Relaxed surfaces of Sm2Rh3Zn (R-3m)

Miller indices refer to the conventional cell with roughly a = 5.5 Å, c = 12.2 Å. A slab's termination, or an adsorbate's site, needn't be the most stable one. Unless it was free, the lattice is the bulk crystal's, which may come from another functional.

A (01-12) slab (24 Rh, 16 Sm and 8 Zn atoms), relaxed in r2SCAN:
48
Lattice="5.1406 0 0 0 11.168 0 0 0 30.5267" pbc="T T F"
Zn 2.877 8.376 7.775
Rh 0.229 8.376 8.073
Sm 4.554 5.692 8.614
Sm 4.554 11.06 8.614
Rh 2.071 1.475 9.682
Rh 2.071 4.109 9.682
Rh 1.991 6.963 9.667
Rh 1.991 9.789 9.667
Sm 4.799 2.792 10.534
Sm 4.574 8.376 10.64
Rh 3.538 0.032 11.421
Rh 3.538 5.552 11.421
Zn 0.942 0.023 11.482
Zn 0.942 5.561 11.482
Sm 2.33 2.792 12.456
Sm 2.178 8.376 12.528
Rh 5.023 1.406 13.372
Rh 5.023 4.178 13.372
Rh 4.986 6.942 13.395
Rh 4.986 9.81 13.395
Sm 2.605 0.015 14.284
Sm 2.605 5.569 14.284
Rh 1.409 2.792 15.244
Zn 3.976 2.792 15.275
Rh 1.366 8.376 15.283
Zn 3.94 8.376 15.252
Sm 0.17 5.599 16.243
Sm 0.17 11.153 16.243
Rh 2.929 1.358 17.131
Rh 2.929 4.226 17.131
Rh 2.893 6.99 17.155
Rh 2.893 9.762 17.155
Sm 0.597 2.792 17.999
Sm 0.445 8.376 18.071
Zn 1.833 5.607 19.045
Zn 1.833 11.145 19.045
Rh 4.378 5.616 19.105
Rh 4.378 11.136 19.105
Sm 3.341 2.792 19.887
Sm 3.117 8.376 19.993
Rh 0.705 7.059 20.844
Rh 0.705 9.693 20.844
Rh 0.784 1.379 20.86
Rh 0.784 4.205 20.86
Sm 3.362 0.108 21.913
Sm 3.362 5.476 21.913
Rh 2.546 2.792 22.453
Zn 5.039 2.792 22.752

A (01-12) slab (12 Rh, 8 Sm and 4 Zn atoms), relaxed in r2SCAN with the first 9 atoms held:
24
Lattice="5.1406 0 0 0 5.584 0 0 0 29.5474" pbc="T T F"
Sm 2.279 2.792 12.476
Rh 5.012 1.396 13.38
Rh 5.012 4.188 13.38
Sm 2.604 0 14.284
Rh 1.388 2.792 15.263
Zn 3.958 2.792 15.263
Sm 0.171 0 16.243
Rh 2.904 1.396 17.147
Rh 2.904 4.188 17.147
Zn 3.042 2.792 7.776
Rh 0.404 2.792 8.003
Sm 4.699 0 8.5
Rh 2.073 1.391 9.666
Rh 2.073 4.193 9.666
Sm 4.663 2.792 10.526
Rh 3.557 0 11.431
Zn 0.957 0 11.491
Sm 0.483 2.792 18.027
Rh 4.395 0 19.033
Zn 1.848 0 19.084
Sm 3.182 2.792 19.949
Rh 0.749 1.503 20.843
Rh 0.749 4.081 20.843
Sm 3.928 0 21.834

A (10-11) slab (24 Rh, 16 Sm and 8 Zn atoms), relaxed in r2SCAN with the first 26 atoms held:
48
Lattice="5.584 0 0 0 8.6326 0 0 0 33.404" pbc="T T F"
Sm 2.792 2.317 12.216
Sm 0 6.633 12.216
Rh 0 3.765 12.799
Rh 2.792 8.082 12.799
Sm 0 0.898 13.382
Sm 2.792 5.214 13.382
Zn 2.792 0.704 15.042
Rh 1.396 2.862 15.042
Rh 4.188 2.862 15.042
Zn 0 5.021 15.042
Rh 1.396 7.179 15.042
Rh 4.188 7.179 15.042
Sm 0 0.511 16.702
Sm 2.792 4.827 16.702
Rh 2.792 1.959 17.285
Rh 0 6.276 17.285
Sm 0 3.408 17.868
Sm 2.792 7.724 17.868
Rh 1.396 1.056 19.528
Rh 4.188 1.056 19.528
Zn 2.792 3.215 19.528
Rh 1.396 5.373 19.528
Rh 4.188 5.373 19.528
Zn 0 7.531 19.528
Sm 0 3.021 21.188
Sm 2.792 7.338 21.188
Sm 0 4.077 7.958
Rh 0 1.475 8.378
Rh 2.792 5.057 8.369
Sm 2.792 2.13 8.734
Sm 0 7.338 8.841
Zn 2.792 6.774 10.447
Rh 1.394 0.292 10.624
Rh 4.19 0.292 10.624
Zn 0 2.472 10.646
Rh 1.427 4.601 10.58
Rh 4.157 4.601 10.58
Rh 0 0.152 21.745
Rh 2.792 4.504 21.783
Sm 2.792 1.584 22.213
Sm 0 5.92 22.746
Rh 1.391 3.522 23.893
Rh 4.193 3.522 23.893
Rh 1.476 8.028 23.899
Rh 4.108 8.028 23.899
Zn 0 1.44 24.017
Zn 2.792 5.759 24.127
Sm 2.792 1.476 25.405

A (20-25) slab (42 Rh, 28 Sm and 14 Zn atoms), relaxed in r2SCAN:
84
Lattice="5.584 0 0 0 22.7235 0 0 0 27.3896" pbc="T T F"
Zn 0 0.204 7.753
Sm 0 5.14 8.144
Sm 2.792 16.456 8.149
Rh 2.792 19.191 8.648
Rh 0 7.868 8.688
Rh 1.447 1.967 8.854
Rh 4.137 1.967 8.854
Rh 1.419 13.29 8.933
Rh 4.165 13.29 8.933
Sm 0 10.575 9.039
Sm 2.792 21.894 9.078
Sm 0 19.739 9.321
Zn 2.792 4.01 9.446
Sm 2.792 8.391 9.38
Zn 0 15.301 9.463
Rh 0 0.08 10.227
Rh 2.792 11.434 10.207
Rh 1.4 5.928 10.347
Rh 4.184 5.928 10.347
Rh 1.381 17.279 10.322
Rh 4.203 17.279 10.322
Sm 0 3.161 10.891
Sm 2.792 14.573 10.958
Zn 2.792 19.257 11.145
Zn 0 7.909 11.172
Sm 2.792 1.321 11.416
Sm 0 12.719 11.385
Rh 1.42 9.864 11.891
Rh 4.164 9.864 11.891
Rh 1.372 21.208 11.883
Rh 4.212 21.208 11.883
Rh 2.792 4.265 12.049
Rh 0 15.668 12.07
Sm 2.792 7.12 12.626
Sm 0 18.515 12.595
Zn 0 0.498 12.775
Zn 2.792 11.878 12.786
Sm 0 5.353 13.169
Sm 2.792 16.76 13.168
Rh 1.391 2.511 13.683
Rh 4.193 2.511 13.683
Rh 0 8.199 13.695
Rh 1.391 13.887 13.706
Rh 4.193 13.887 13.706
Rh 2.792 19.561 13.695
Sm 0 11.045 14.221
Sm 2.792 22.361 14.222
Zn 2.792 4.52 14.604
Zn 0 15.9 14.615
Sm 2.792 9.277 14.764
Sm 0 20.606 14.795
Rh 0 0.729 15.319
Rh 2.792 12.133 15.34
Rh 1.42 6.533 15.499
Rh 4.164 6.533 15.499
Rh 1.372 17.913 15.507
Rh 4.212 17.913 15.507
Sm 0 3.679 16.004
Sm 2.792 15.076 15.973
Zn 0 8.489 16.218
Zn 2.792 19.864 16.245
Sm 2.792 1.825 16.432
Sm 0 13.237 16.499
Rh 1.4 10.47 17.042
Rh 4.184 10.47 17.042
Rh 1.381 21.842 17.068
Rh 4.203 21.842 17.068
Rh 2.792 4.964 17.183
Rh 0 16.317 17.162
Zn 0 1.097 17.927
Zn 2.792 12.388 17.944
Sm 2.792 8.007 18.009
Sm 0 19.382 18.069
Sm 2.792 17.227 18.312
Sm 0 5.822 18.35
Rh 1.419 3.107 18.457
Rh 4.165 3.107 18.457
Rh 1.447 14.431 18.536
Rh 4.137 14.431 18.536
Rh 0 8.53 18.702
Rh 2.792 19.93 18.742
Sm 0 11.258 19.246
Sm 2.792 22.665 19.241
Zn 0 16.194 19.636

A (11-23) slab (30 Rh, 20 Sm and 10 Zn atoms), relaxed in r2SCAN:
60
Lattice="9.4228 0 0 2.2998 10.0207 0 0 0 26.911" pbc="T T F"
Rh 3.291 5.5 8.119
Sm 7.943 3.968 8.552
Sm 9.064 8.717 8.554
Zn 4.54 1.148 8.876
Rh 10.293 6.001 8.948
Zn 5.628 6.197 8.864
Sm 3.171 8.058 8.889
Rh 9.278 1.119 8.967
Sm 1.853 3.011 9.032
Rh 5.054 3.722 9.064
Rh 6.224 8.76 9.106
Rh 6.733 1.665 10.016
Rh 7.791 6.641 10.064
Sm 2.047 0.244 10.924
Sm 3.182 5.312 10.908
Rh 10.575 9.724 11.015
Rh 4.2 2.271 11.147
Rh 9.426 4.717 11.103
Zn 10.061 7.25 11.144
Zn 8.906 2.245 11.192
Rh 5.363 7.312 11.219
Sm 6.367 4.334 11.462
Sm 7.536 9.374 11.479
Rh 1.73 2.827 12.253
Rh 2.877 7.856 12.267
Sm 6.561 1.525 13.238
Sm 7.695 6.522 13.226
Zn 3.966 3.408 13.424
Rh 9.812 8.437 13.423
Rh 3.379 0.912 13.456
Rh 8.67 3.409 13.488
Rh 4.529 5.923 13.456
Zn 5.093 8.438 13.487
Sm 0.197 0.3 13.673
Sm 1.364 5.324 13.685
Rh 6.182 3.99 14.644
Rh 7.329 9.018 14.658
Sm 1.522 2.471 15.432
Sm 2.692 7.512 15.449
Rh 3.696 4.533 15.692
Zn 9.576 9.601 15.719
Zn 8.42 4.596 15.767
Rh 9.056 7.129 15.808
Rh 4.858 9.575 15.764
Rh 7.907 2.121 15.896
Sm 4.712 1.581 15.987
Sm 5.877 6.533 16.003
Rh 1.267 5.205 16.847
Rh 9.449 0.159 16.895
Rh 2.835 3.085 17.805
Rh 4.005 8.124 17.847
Rh 6.904 0.706 17.944
Sm 7.206 8.835 17.879
Zn 2.218 0.677 18.035
Sm 5.887 3.787 18.022
Zn 3.431 5.648 18.047
Rh 8.188 5.844 17.963
Sm 9.417 3.128 18.357
Sm 10.539 7.877 18.359
Rh 5.768 6.345 18.792

A (0001) slab (24 Rh, 16 Sm and 8 Zn atoms), relaxed in r2SCAN:
48
Lattice="5.584 0 0 0 9.6718 0 0 0 31.4761" pbc="T T F"
Zn 0 9.525 7.83
Sm 2.792 1.375 8.236
Sm 0 6.097 8.344
Rh 0 1.629 9.64
Rh 1.453 3.975 9.707
Rh 4.131 3.975 9.707
Rh 1.444 8.734 9.692
Rh 4.14 8.734 9.692
Rh 2.792 6.356 9.794
Sm 2.792 1.628 11.332
Sm 0 6.428 11.404
Zn 0 3.23 11.672
Zn 2.792 8.033 11.744
Sm 0 0.003 12.005
Sm 2.792 4.836 12.213
Rh 1.383 2.422 13.711
Rh 4.201 2.422 13.711
Rh 2.792 9.648 13.743
Rh 0 4.82 13.755
Rh 1.413 7.26 13.786
Rh 4.171 7.26 13.786
Sm 0 9.652 15.197
Sm 2.792 4.852 15.312
Zn 2.792 1.62 15.707
Zn 0 6.44 15.769
Sm 0 3.207 16.164
Sm 2.792 8.079 16.279
Rh 1.379 0.8 17.691
Rh 4.205 0.8 17.691
Rh 2.792 3.239 17.721
Rh 0 8.084 17.733
Rh 1.409 5.637 17.765
Rh 4.175 5.637 17.765
Sm 0 3.224 19.263
Sm 2.792 8.057 19.471
Zn 0 0.027 19.732
Zn 2.792 4.83 19.804
Sm 2.792 1.631 20.072
Sm 0 6.431 20.144
Rh 0 1.703 21.682
Rh 1.339 4.085 21.769
Rh 4.245 4.085 21.769
Rh 2.792 6.431 21.836
Rh 1.348 8.997 21.784
Rh 4.236 8.997 21.784
Sm 2.792 1.962 23.132
Sm 0 6.685 23.24
Zn 2.792 8.207 23.646

A (21-31) slab (36 Rh, 24 Sm and 12 Zn atoms), relaxed in r2SCAN:
72
Lattice="10.2812 0 0 1.1828 11.6398 0 0 0 26.302" pbc="T T F"
Rh 2.964 5.273 8.114
Sm 4.819 11.626 8.214
Sm 9.883 11.589 8.189
Zn 2.001 2.915 8.644
Zn 7.154 2.918 8.645
Rh 5.342 8.61 8.779
Rh 10.433 8.611 8.767
Rh 4.569 2.909 8.903
Rh 9.674 2.664 8.953
Sm 10.609 5.576 9.116
Sm 5.481 5.657 9.122
Rh 6.132 0.816 9.549
Sm 2.794 7.817 9.452
Rh 1.109 0.777 9.578
Sm 7.97 7.888 9.554
Rh 8.241 4.591 10.244
Zn 1.24 10.305 10.479
Rh 3.834 10.308 10.54
Zn 6.381 10.305 10.496
Rh 3.067 4.435 10.559
Rh 8.964 10.341 10.559
Sm 3.492 1.426 11.214
Sm 8.602 1.361 11.207
Rh 5.261 8.132 11.371
Rh 10.416 8.15 11.381
Sm 0.721 3.27 11.602
Sm 5.892 3.346 11.576
Zn 9.313 5.993 12.122
Rh 1.596 5.977 12.216
Zn 4.177 5.971 12.2
Rh 6.753 5.98 12.154
Rh 1.099 0.183 12.27
Rh 6.195 0.203 12.274
Sm 2.539 8.663 12.826
Sm 7.675 8.663 12.885
Rh 8.319 3.814 13.037
Rh 3.145 3.808 13.265
Sm 4.972 10.599 13.417
Sm 10.108 10.598 13.476
Rh 5.269 7.419 14.028
Rh 10.365 7.439 14.032
Rh 4.711 1.641 14.148
Rh 9.868 1.645 14.086
Zn 7.287 1.651 14.102
Zn 2.151 1.628 14.18
Sm 5.572 4.276 14.726
Sm 0.462 4.351 14.7
Rh 2.231 11.111 14.921
Rh 7.386 11.13 14.931
Sm 7.972 6.195 15.088
Sm 2.862 6.26 15.095
Rh 8.397 3.187 15.743
Rh 3.683 8.921 15.743
Zn 1.126 8.956 15.823
Zn 6.266 8.957 15.806
Rh 8.813 8.953 15.762
Rh 3.223 3.031 16.058
Rh 10.355 6.844 16.724
Sm 4.676 11.373 16.748
Rh 5.332 6.805 16.753
Sm 9.853 11.445 16.85
Sm 0.855 2.045 17.186
Sm 5.983 1.965 17.18
Rh 1.79 4.957 17.349
Rh 6.895 4.712 17.398
Rh 2.214 10.65 17.535
Rh 7.304 10.652 17.523
Zn 4.31 4.703 17.657
Zn 9.463 4.707 17.658
Sm 7.828 7.635 18.088
Sm 2.764 7.672 18.113
Rh 8.5 2.348 18.188

A (12-32) slab (36 Rh, 24 Sm and 12 Zn atoms), relaxed in r2SCAN:
72
Lattice="9.4228 0 0 1.7952 13.1243 0 0 0 25.9517" pbc="T T F"
Zn 11.173 13.082 7.826
Rh 4.934 0.521 8.039
Sm 7.079 2.307 8.211
Sm 3.398 8.94 8.322
Rh 0.709 2.148 8.794
Sm 3.676 2.845 8.829
Rh 3.543 5.861 8.941
Rh 6.358 8.686 8.89
Rh 8.995 12.374 8.865
Sm 9.227 9.445 8.976
Zn 1.246 4.722 9.407
Zn 6.763 11.27 9.417
Rh 5.765 4.622 9.519
Rh 1.962 11.18 9.453
Sm 7.96 6.361 9.567
Sm 4.237 13.044 9.669
Rh 1.598 7.172 10.136
Rh 8.431 3.75 10.345
Rh 4.583 10.3 10.415
Rh 5.584 0.522 10.519
Sm 8.739 0.872 10.852
Sm 4.937 7.386 10.881
Zn 2.29 9.385 11.208
Zn 6.164 2.846 11.285
Rh 1.455 2.879 11.27
Rh 7.041 9.482 11.303
Sm 3.531 4.732 11.664
Sm 9.136 11.376 11.738
Rh 6.756 5.215 12.046
Rh 9.462 8.485 12.035
Rh 2.874 11.748 12.027
Rh 3.879 1.899 12.1
Sm 9.764 5.616 12.393
Sm 5.986 12.15 12.473
Rh 2.523 7.459 12.847
Zn 1.647 0.942 12.962
Zn 7.271 7.544 12.99
Rh 6.396 1.027 13.105
Sm 4.727 9.46 13.479
Sm 8.577 2.869 13.559
Rh 8.879 0 13.917
Rh 2.162 3.271 13.906
Rh 5.039 6.586 13.852
Rh 7.84 9.862 13.925
Sm 1.578 10.234 14.213
Sm 5.387 3.754 14.288
Rh 3.673 12.127 14.649
Zn 2.754 5.64 14.667
Rh 7.463 5.607 14.681
Zn 8.423 12.225 14.744
Sm 3.981 1.1 15.071
Sm 9.602 7.613 15.099
Rh 3.334 7.963 15.432
Rh 6.13 11.31 15.536
Rh 9.91 4.736 15.607
Rh 7.32 1.313 15.816
Sm 6.476 8.566 16.283
Sm 0.958 2.125 16.384
Rh 3.153 3.863 16.433
Zn 7.672 3.764 16.545
Zn 3.95 10.34 16.534
Rh 8.751 10.43 16.498
Rh 5.375 2.624 17.011
Sm 10.909 12.164 16.975
Sm 5.242 5.64 17.123
Rh 1.719 9.235 17.087
Rh 4.355 12.924 17.062
Rh 8.209 6.337 17.157
Sm 7.315 12.67 17.63
Sm 1.839 6.179 17.741
Rh 3.984 7.964 17.913
Zn 8.963 8.527 18.126

A (11-26) slab (42 Rh, 28 Sm and 14 Zn atoms), relaxed in r2SCAN:
84
Lattice="9.6718 0 0 -3.2239 13.7424 0 0 0 26.8488" pbc="T T F"
Rh 2.281 2.546 7.926
Rh 7.436 2.418 8.022
Sm -0.058 4.349 8.196
Sm 3.15 11.703 8.207
Zn 6.466 4.619 8.636
Zn 0.011 11.462 8.572
Rh 0.016 1.202 8.797
Rh 3.165 7.86 8.814
Sm 6.696 12.094 8.826
Sm 3.288 4.798 8.917
Rh 7.413 0.071 9.348
Sm 4.891 1.726 9.275
Rh 2.401 0.091 9.392
Rh 0.897 6.799 9.448
Rh 5.588 6.913 9.537
Sm -1.61 8.585 9.49
Zn 4.869 9.312 9.99
Rh 1.607 12.636 10.14
Rh 8.059 5.794 10.225
Zn 1.628 2.415 10.291
Sm 1.669 9.471 10.445
Sm 7.958 2.77 10.675
Rh -0.838 11.487 10.909
Rh 4.085 11.535 10.871
Rh 5.559 4.653 11.023
Rh 0.791 4.676 11.079
Sm 3.221 6.717 11.495
Sm -3.196 13.708 11.524
Rh 6.505 10.392 11.609
Zn 6.464 0.113 11.734
Rh 3.248 3.578 11.844
Zn -0.011 6.998 11.825
Sm 3.278 0.442 12.12
Sm 6.421 7.337 12.154
Rh 5.59 2.417 12.516
Rh -0.834 9.282 12.457
Rh 4.004 9.322 12.55
Rh 0.805 2.501 12.707
Sm 1.58 11.319 12.96
Sm 8.053 4.582 13.18
Zn -1.639 11.597 13.346
Rh 8.06 1.295 13.424
Rh 1.612 8.166 13.424
Zn 4.863 4.736 13.503
Sm 4.843 11.75 13.669
Sm 1.644 5.014 13.888
Rh 5.643 0.089 14.141
Rh 0.858 0.173 14.333
Rh -0.78 7.011 14.299
Rh 4.058 7.051 14.392
Sm 3.17 2.148 14.729
Sm 6.474 8.996 14.695
Zn 3.235 9.335 15.024
Rh -0.024 12.755 15.005
Zn -0.017 2.477 15.115
Rh 6.391 5.941 15.24
Sm 6.42 2.625 15.325
Sm 0.003 9.616 15.354
Rh -2.335 11.679 15.825
Rh 2.433 11.656 15.77
Rh 4.062 4.845 15.94
Rh -0.861 4.798 15.978
Sm 4.938 13.563 16.174
Sm 1.555 6.862 16.404
Zn 4.82 0.175 16.557
Rh 4.837 10.539 16.624
Rh 1.617 3.697 16.709
Zn -1.645 7.021 16.859
Rh 7.308 9.42 17.312
Sm 4.834 7.748 17.359
Rh 2.327 9.534 17.4
Rh 4.047 2.499 17.457
Rh 8.707 2.519 17.501
Sm 1.557 0.865 17.574
Sm -0.064 11.535 17.932
Sm 6.2 4.238 18.023
Rh 0.059 8.473 18.035
Rh 6.432 1.389 18.052
Zn 6.43 11.714 18.212
Zn 3.213 4.871 18.277
Sm 0.074 4.629 18.642
Sm 3.282 11.984 18.653
Rh 8.684 0.173 18.826
Rh 4.167 0.044 18.923

A (01-15) slab (30 Rh, 20 Sm and 10 Zn atoms), relaxed in r2SCAN:
60
Lattice="9.4228 0 0 -3.3091 10.6665 0 0 0 26.2177" pbc="T T F"
Rh 1.603 3.417 8.132
Sm 6.658 2.052 8.358
Sm 4.836 7.342 8.449
Zn 3.898 4.154 8.77
Zn 2.288 9.456 8.783
Sm 2.984 1.004 8.938
Sm 1.292 6.17 8.93
Rh -0.065 1.48 8.98
Rh -0.884 4.041 8.977
Rh -1.668 6.867 8.977
Rh -2.445 9.41 8.982
Rh 6.129 4.895 9.769
Rh 4.534 10.102 9.828
Sm -0.242 8.702 10.71
Rh 5.355 0.267 10.807
Rh 4.617 2.814 10.833
Sm 1.507 3.381 10.824
Rh 2.857 8.119 10.849
Rh 3.684 5.612 10.879
Zn 0.644 0.195 10.999
Zn -1.042 5.524 10.987
Sm 7.752 2.388 11.292
Sm 6.063 7.736 11.306
Rh 2.922 0.9 11.938
Rh 1.229 6.234 11.952
Sm 5.764 4.711 12.635
Sm 4.129 10.046 12.697
Rh 0.381 1.558 13.134
Zn 5.128 1.565 13.092
Rh -0.434 4.25 13.109
Rh -1.25 6.942 13.084
Zn 3.426 6.935 13.126
Rh -2.089 9.583 13.109
Sm 1.116 9.121 13.521
Sm 2.79 3.789 13.582
Rh 7.325 2.266 14.266
Rh 5.632 7.6 14.28
Sm 2.491 0.765 14.912
Sm 0.802 6.112 14.926
Zn 0.173 2.976 15.23
Zn -1.513 8.305 15.219
Rh 4.87 2.888 15.339
Rh 5.697 0.381 15.368
Sm 7.047 5.119 15.393
Rh 3.937 5.687 15.384
Rh 3.199 8.233 15.411
Sm 5.487 10.465 15.507
Rh 2.425 3.606 16.449
Rh 0.711 9.065 16.389
Rh 0.799 1.633 17.241
Rh 0.015 4.459 17.241
Rh -0.804 7.02 17.238
Rh -1.733 9.756 17.235
Sm 7.262 2.33 17.288
Sm 5.57 7.497 17.28
Zn 4.656 4.347 17.447
Zn 2.957 9.711 17.435
Sm 3.718 1.158 17.768
Sm 1.896 6.448 17.859
Rh 6.951 5.084 18.085

A (02-21) slab (30 Rh, 20 Sm and 10 Zn atoms), relaxed in r2SCAN:
60
Lattice="8.6326 0 0 3.612 10.5678 0 0 0 27.312" pbc="T T F"
Zn 8.613 0.019 7.855
Sm 5.63 3.742 8.505
Sm 7.497 9.389 8.502
Rh 6.519 0.786 8.946
Rh 8.45 5.896 9.018
Rh 2.08 0.743 9.092
Sm 8.86 2.945 9.132
Rh 3.051 3.478 9.144
Sm 10.639 8.066 9.067
Rh 4.793 8.724 9.103
Rh 3.838 5.993 9.152
Zn 6.153 6.719 9.918
Zn 4.298 1.481 10.095
Sm 8.37 0.073 10.981
Sm 10.228 5.362 11.065
Rh 8.236 7.514 11.211
Rh 9.129 10.12 11.212
Rh 2.128 2.217 11.334
Rh 6.439 2.246 11.273
Rh 7.334 4.86 11.261
Rh 3.982 7.496 11.331
Sm 4.504 4.384 11.61
Sm 6.271 9.639 11.614
Zn 10.419 8.234 12.424
Zn 8.609 2.963 12.467
Sm 4.146 1.54 13.33
Sm 5.963 6.813 13.297
Rh 3.949 8.982 13.646
Rh 8.273 8.952 13.63
Rh 1.255 1.046 13.656
Rh 2.173 3.679 13.666
Rh 6.482 3.709 13.682
Rh 3.061 6.33 13.656
Sm 6.997 0.553 13.982
Sm 8.792 5.848 14.015
Zn 6.146 9.697 14.845
Zn 4.336 4.426 14.888
Sm 8.484 3.022 15.698
Sm 10.251 8.276 15.702
Rh 2.14 5.165 15.981
Rh 3.994 10.443 15.978
Rh 8.316 10.414 16.039
Rh 5.626 2.54 16.1
Rh 6.519 5.147 16.101
Rh 7.421 7.8 16.051
Sm 4.527 7.298 16.247
Sm 2.773 2.019 16.331
Zn 6.845 0.612 17.217
Zn 8.602 5.942 17.394
Rh 9.063 1.349 18.22
Rh 9.962 3.936 18.209
Sm 4.116 4.595 18.245
Rh 2.284 6.667 18.16
Rh 11.704 9.183 18.168
Sm 5.895 9.716 18.18
Rh 6.305 6.764 18.294
Rh 4.624 1.307 18.366
Sm 7.258 3.271 18.81
Sm 9.125 8.918 18.807
Zn 2.53 2.074 19.457

A (01-12) slab with N added as an adsorbate (1 N, 12 Rh, 8 Sm and 4 Zn atoms), relaxed in RPBE with the first 14 atoms held:
25
Lattice="5.2416 0 0 0 11.3283 0 0 0 23.1271" pbc="T T F"
Zn 5.125 0 6.513
Rh 2.425 0 6.791
Sm 1.527 2.714 7.374
Sm 1.527 8.615 7.374
Rh 4.195 1.467 8.424
Rh 4.195 9.862 8.424
Rh 4.26 4.336 8.497
Rh 4.26 6.993 8.497
Sm 1.723 5.664 9.347
Sm 1.65 0 9.388
Rh 0.44 2.861 10.314
Zn 3.06 2.86 10.314
Rh 0.44 8.468 10.314
Zn 3.06 8.469 10.314
Sm 4.488 0 11.269
Sm 4.326 5.664 11.302
Rh 1.911 1.493 12.224
Rh 1.737 4.278 12.224
Rh 1.737 7.05 12.224
Rh 1.911 9.835 12.224
N 0.708 5.664 13.083
Sm 4.388 2.739 13.306
Sm 4.388 8.589 13.306
Rh 3.637 0 13.857
Zn 0.929 0 14.103

A (01-12) slab (12 Rh, 8 Sm and 4 Zn atoms), relaxed in RPBE with the first 14 atoms held:
24
Lattice="5.2416 0 0 0 11.3283 0 0 0 23.1271" pbc="T T F"
Zn 5.125 0 6.513
Rh 2.425 0 6.791
Sm 1.527 2.714 7.374
Sm 1.527 8.615 7.374
Rh 4.195 1.467 8.424
Rh 4.195 9.862 8.424
Rh 4.26 4.336 8.497
Rh 4.26 6.993 8.497
Sm 1.723 5.664 9.347
Sm 1.65 0 9.388
Rh 0.44 2.861 10.314
Zn 3.06 2.86 10.314
Rh 0.44 8.468 10.314
Zn 3.06 8.469 10.314
Sm 4.472 0 11.243
Sm 4.401 5.664 11.281
Rh 1.872 4.334 12.132
Rh 1.872 6.995 12.132
Rh 1.914 1.458 12.199
Rh 1.914 9.871 12.199
Sm 4.581 2.715 13.249
Sm 4.581 8.613 13.249
Rh 3.679 0 13.836
Zn 0.984 0 14.124

A (20-25) slab with N added as an adsorbate (1 N, 30 Rh, 20 Sm and 10 Zn atoms), relaxed in RPBE with the first 37 atoms held:
61
Lattice="5.6642 0 0 0 23.1482 0 0 0 24.1406" pbc="T T F"
Zn 0 0.149 6.469
Sm 0 5.279 6.902
Sm 2.832 16.861 6.909
Rh 2.832 19.564 7.447
Rh 0 7.993 7.456
Rh 1.47 1.949 7.62
Rh 4.195 1.949 7.62
Rh 1.429 13.478 7.662
Rh 4.235 13.478 7.662
Sm 0 10.729 7.788
Sm 2.832 22.277 7.89
Sm 2.832 8.548 8.15
Zn 2.832 4.072 8.196
Zn 0 15.568 8.199
Sm 0 20.129 8.185
Rh 0 0.034 9.013
Rh 2.832 11.588 8.956
Rh 1.396 17.618 9.137
Rh 4.268 17.618 9.137
Rh 1.417 6.06 9.151
Rh 4.247 6.06 9.151
Sm 0 3.215 9.654
Sm 2.832 14.822 9.675
Zn 0 8.12 10.023
Zn 2.832 19.672 10.03
Sm 0 12.89 10.148
Sm 2.832 1.299 10.217
Rh 2.832 4.349 10.82
Rh 1.418 10.145 10.789
Rh 4.246 10.145 10.789
Rh 0 15.924 10.82
Rh 1.418 21.702 10.852
Rh 4.246 21.702 10.852
Sm 2.832 7.4 11.424
Sm 0 18.957 11.493
Zn 0 0.579 11.618
Zn 2.832 12.175 11.611
Sm 0 5.502 11.975
Sm 2.832 17.015 11.975
Rh 1.41 2.665 12.491
Rh 4.254 2.665 12.491
Rh 1.402 14.22 12.494
Rh 4.262 14.22 12.494
Rh 0 8.675 12.629
Rh 2.832 20.247 12.679
Zn 2.832 4.641 13.442
Sm 0 11.712 13.462
Zn 0 16.22 13.463
Sm 2.832 0.344 13.573
Sm 2.832 9.552 13.775
Sm 0 21.24 13.754
Rh 1.463 6.751 14.028
Rh 4.202 6.751 14.028
Rh 1.372 18.361 14.124
Rh 4.292 18.361 14.124
Rh 0 0.774 14.193
Rh 2.832 12.269 14.187
N 2.832 19.579 14.485
Sm 2.832 14.965 14.734
Sm 0 3.515 14.754
Zn 0 8.564 15.177

A (20-25) slab with N added as an adsorbate (1 N, 30 Rh, 20 Sm and 10 Zn atoms), relaxed in RPBE with the first 37 atoms held:
61
Lattice="5.6642 0 0 0 23.1482 0 0 0 24.1406" pbc="T T F"
Zn 0 0.149 6.469
Sm 0 5.279 6.902
Sm 2.832 16.861 6.909
Rh 2.832 19.564 7.447
Rh 0 7.993 7.456
Rh 1.47 1.949 7.62
Rh 4.195 1.949 7.62
Rh 1.429 13.478 7.662
Rh 4.235 13.478 7.662
Sm 0 10.729 7.788
Sm 2.832 22.277 7.89
Sm 2.832 8.548 8.15
Zn 2.832 4.072 8.196
Zn 0 15.568 8.199
Sm 0 20.129 8.185
Rh 0 0.034 9.013
Rh 2.832 11.588 8.956
Rh 1.396 17.618 9.137
Rh 4.268 17.618 9.137
Rh 1.417 6.06 9.151
Rh 4.247 6.06 9.151
Sm 0 3.215 9.654
Sm 2.832 14.822 9.675
Zn 0 8.12 10.023
Zn 2.832 19.672 10.03
Sm 0 12.89 10.148
Sm 2.832 1.299 10.217
Rh 2.832 4.349 10.82
Rh 1.418 10.145 10.789
Rh 4.246 10.145 10.789
Rh 0 15.924 10.82
Rh 1.418 21.702 10.852
Rh 4.246 21.702 10.852
Sm 2.832 7.4 11.424
Sm 0 18.957 11.493
Zn 0 0.579 11.618
Zn 2.832 12.175 11.611
Sm 0 5.487 11.977
Sm 2.832 16.979 12.071
Rh 1.411 2.645 12.49
Rh 4.253 2.645 12.49
Rh 1.404 14.215 12.517
Rh 4.26 14.215 12.517
Rh 0 8.659 12.623
Rh 2.832 20.302 12.691
Zn 2.832 4.621 13.444
Sm 0 11.702 13.441
Zn 0 16.249 13.438
Sm 2.832 0.163 13.47
Sm 2.832 9.551 13.762
Sm 5.663 21.161 13.886
Rh 1.466 6.734 14.023
Rh 4.199 6.734 14.023
Rh 1.36 18.382 14.121
Rh 4.306 18.381 14.121
Rh 0 0.727 14.179
Rh 2.832 12.223 14.163
Sm 0 3.47 14.746
N 2.832 17.211 14.659
Sm 2.833 14.976 14.887
Zn 0 8.543 15.17
